Relaxed crystal structures

NaSr2IO6 (P21/c), relaxed in HSE06:
{"group": "P2_1/c", "cell": {"a": 5.749, "b": 5.866, "c": 9.972, "beta": 125.26}, "sites": [["Na", "2a", 0, 0, 0], ["Sr", "4e", 0.2582, 0.0433, 0.7489], ["I", "2d", 0.5, 0, 0.5], ["O", "4e", 0.1997, 0.0275, 0.278], ["O", "4e", 0.2744, 0.6827, 0.0363], ["O", "4e", 0.3687, 0.2399, 0.0463]]}

SrBe3O4 (P-62c), relaxed in HSE06:
{"group": "P-62c", "cell": {"a": 4.581, "c": 8.906}, "sites": [["Sr", "2d", "2/3", "1/3", 0.25], ["Be", "2a", 0, 0, 0], ["Be", "4f", "1/3", "2/3", 0.0711], ["O", "6g", 0.3343, 0, 0], ["O", "2c", "1/3", "2/3", 0.25]]}

SrBe3O4 (P-62c), relaxed in PBEsol:
{"group": "P-62c", "cell": {"a": 4.584, "c": 8.897}, "sites": [["Sr", "2d", "2/3", "1/3", 0.25], ["Be", "2a", 0, 0, 0], ["Be", "4f", "1/3", "2/3", 0.0711], ["O", "6g", 0.3351, 0, 0], ["O", "2c", "1/3", "2/3", 0.25]]}

Ba2Sr(O2)3 (Immm), relaxed in HSE06:
{"group": "Immm", "cell": {"a": 3.703, "b": 11.175, "c": 6.826}, "sites": [["Sr", "2a", 0, 0, 0], ["Ba", "4g", 0, 0.3321, 0], ["O", "4i", 0, 0, 0.3929], ["O", "8l", 0, 0.3442, 0.393]]}

Ra2Sr(O2)3 (Immm), relaxed in HSE06:
{"group": "Immm", "cell": {"a": 3.782, "b": 11.458, "c": 6.923}, "sites": [["Sr", "2a", 0, 0, 0], ["Ra", "4g", 0, 0.3317, 0], ["O", "4i", 0, 0, 0.3939], ["O", "8l", 0, 0.3493, 0.3943]]}

Ra7Sr3(O2)10 (Pmmm), relaxed in HSE06:
{"group": "Pmmm", "cell": {"a": 3.798, "b": 19.163, "c": 6.928}, "sites": [["Sr", "1a", 0, 0, 0], ["Sr", "2p", 0.5, 0.2996, 0.5], ["Ra", "2p", 0.5, 0.1008, 0.5], ["Ra", "2m", 0, 0.1969, 0], ["Ra", "2m", 0, 0.3965, 0], ["Ra", "1h", 0.5, 0.5, 0.5], ["O", "2q", 0, 0, 0.394], ["O", "4v", 0.5, 0.0894, 0.1056], ["O", "4u", 0, 0.2096, 0.3944], ["O", "4v", 0.5, 0.2961, 0.1061], ["O", "4u", 0, 0.392, 0.3944], ["O", "2t", 0.5, 0.5, 0.1055]]}

Ra4SrO5 (R-3m), relaxed in HSE06:
{"group": "R-3m", "cell": {"a": 3.955, "c": 48.713}, "sites": [["Sr", "3a", 0, 0, 0], ["Ra", "6c", 0, 0, 0.2011], ["Ra", "6c", 0, 0, 0.3967], ["O", "6c", 0, 0, 0.0978], ["O", "6c", 0, 0, 0.3043], ["O", "3b", 0, 0, 0.5]]}

Ra2Sr(O2)3 (C2/m), relaxed in HSE06:
{"group": "C2/m", "cell": {"a": 7.947, "b": 3.769, "c": 11.477, "beta": 119.15}, "sites": [["Sr", "2a", 0, 0, 0], ["Ra", "4i", -0.0011, 0, 0.3252], ["O", "4i", 0.6021, 0, 0.8882], ["O", "4i", 0.3908, 0, 0.8125], ["O", "4i", 0.6053, 0, 0.5356]]}
